Relaxed surfaces of MnTi2S6 (C2/m)

Miller indices refer to the conventional cell with roughly a = 5.9 Å, b = 10.2 Å, c = 6.3 Å, beta = 108.2°. A slab's termination, or an adsorbate's site, needn't be the most stable one. Unless it was free, the lattice is the bulk crystal's, which may come from another functional.

A (001) slab (2 Mn, 12 S and 4 Ti atoms), relaxed in r2SCAN:
18
Lattice="5.8691 0 0 -2.9346 5.0828 0 0 0 23.6391" pbc="T T F"
S 2.863 1.663 7.35
S 0.009 3.311 7.35
S 0.009 0.016 7.351
Mn 0.96 1.664 8.738
Ti 3.895 3.358 8.738
Ti 0.961 5.052 8.738
S 1.912 0.016 10.125
S -0.942 1.664 10.125
S 1.912 3.311 10.124
S 0.97 1.68 13.515
S 3.823 3.327 13.514
S 0.97 4.975 13.514
Ti 4.856 1.632 14.901
Mn 1.921 3.327 14.901
Ti -1.014 5.022 14.901
S 2.872 1.68 16.289
S 0.018 3.327 16.289
S 2.872 4.974 16.288
